Relaxed crystal structures

ZnRu2O6 (P321), relaxed in r2SCAN:
{"group": "P321", "cell": {"a": 8.578, "c": 4.321}, "sites": [["Zn", "1a", 0, 0, 0], ["Zn", "2d", "1/3", "2/3", 0.4996], ["Ru", "3e", 0.654, 0, 0], ["Ru", "3f", 0.3202, 0, 0.5], ["O", "6g", 0.1023, 0.5439, 0.7496], ["O", "6g", 0.1105, 0.8797, 0.7548], ["O", "6g", 0.2155, 0.7805, 0.254]]}

La2ZnIrO6 (P21/c), relaxed in r2SCAN:
{"group": "P2_1/c", "cell": {"a": 5.59, "b": 5.723, "c": 9.631, "beta": 125.12}, "sites": [["La", "4e", 0.2348, 0.0523, 0.7487], ["Zn", "2a", 0, 0, 0], ["Ir", "2d", 0.5, 0, 0.5], ["O", "4e", 0.1552, 0.2052, 0.4516], ["O", "4e", 0.2588, 0.7132, 0.4543], ["O", "4e", 0.3427, 0.0193, 0.2542]]}

Sr2ZnReO6 (I4/m), relaxed in r2SCAN:
{"group": "I4/m", "cell": {"a": 5.538, "c": 8.071}, "sites": [["Sr", "4d", 0, 0.5, 0.25], ["Zn", "2a", 0, 0, 0], ["Re", "2b", 0, 0, 0.5], ["O", "4e", 0, 0, 0.2596], ["O", "8h", 0.219, 0.3023, 0]]}

Zn2FeCr3O8 (R-3m), relaxed in r2SCAN:
{"group": "R-3m", "cell": {"a": 5.895, "c": 14.466}, "sites": [["Zn", "6c", 0, 0, 0.3757], ["Fe", "3a", 0, 0, 0], ["Cr", "9d", 0.5, 0, 0.5], ["O", "6c", 0, 0, 0.2391], ["O", "18h", 0.153, 0.847, 0.0885]]}

Zn2FeCr3O8 (R-3m), relaxed in r2SCAN+U:
{"group": "R-3m", "cell": {"a": 5.903, "c": 14.511}, "sites": [["Zn", "6c", 0, 0, 0.3755], ["Fe", "3a", 0, 0, 0], ["Cr", "9d", 0.5, 0, 0.5], ["O", "6c", 0, 0, 0.239], ["O", "18h", 0.1529, 0.8471, 0.0883]]}

ZnMo2O4 (Ima2), relaxed in r2SCAN:
{"group": "Ima2", "cell": {"a": 5.758, "b": 8.368, "c": 6.362}, "sites": [["Zn", "4b", 0.25, 0.1161, 0], ["Mo", "4a", 0, 0, 0.4826], ["Mo", "4b", 0.25, 0.7168, 0.1753], ["O", "4b", 0.25, 0.0227, 0.7212], ["O", "4b", 0.25, 0.5241, 0.7335], ["O", "8c", 0.0138, 0.7499, 0.9378]]}

Ba16Zn8OsW7O48 (Fm-3m), relaxed in r2SCAN:
{"group": "Fm-3m", "cell": {"a": 16.246}, "sites": [["Ba", "32f", 0.1242, 0.1242, 0.1242], ["Ba", "32f", 0.3747, 0.3747, 0.3747], ["Zn", "24e", 0.2514, 0, 0], ["Zn", "8c", 0.25, 0.25, 0.25], ["Os", "4a", 0, 0, 0], ["W", "4b", 0.5, 0.5, 0.5], ["W", "24d", 0, 0.25, 0.25], ["O", "24e", 0.1189, 0, 0], ["O", "24e", 0.3814, 0, 0], ["O", "48g", 0.1186, 0.25, 0.25], ["O", "96j", 0, 0.1313, 0.25]]}

Zn2Co3O8 (P63mc), relaxed in r2SCAN+U:
{"group": "P6_3mc", "cell": {"a": 5.645, "c": 9.215}, "sites": [["Zn", "2b", "1/3", "2/3", 0], ["Zn", "2b", "1/3", "2/3", 0.3956], ["Co", "6c", 0.1639, 0.8361, 0.6812], ["O", "2a", 0, 0, 0.0746], ["O", "2b", "1/3", "2/3", 0.7886], ["O", "6c", 0.1569, 0.8431, 0.2804], ["O", "6c", 0.4815, 0.5185, 0.5658]]}
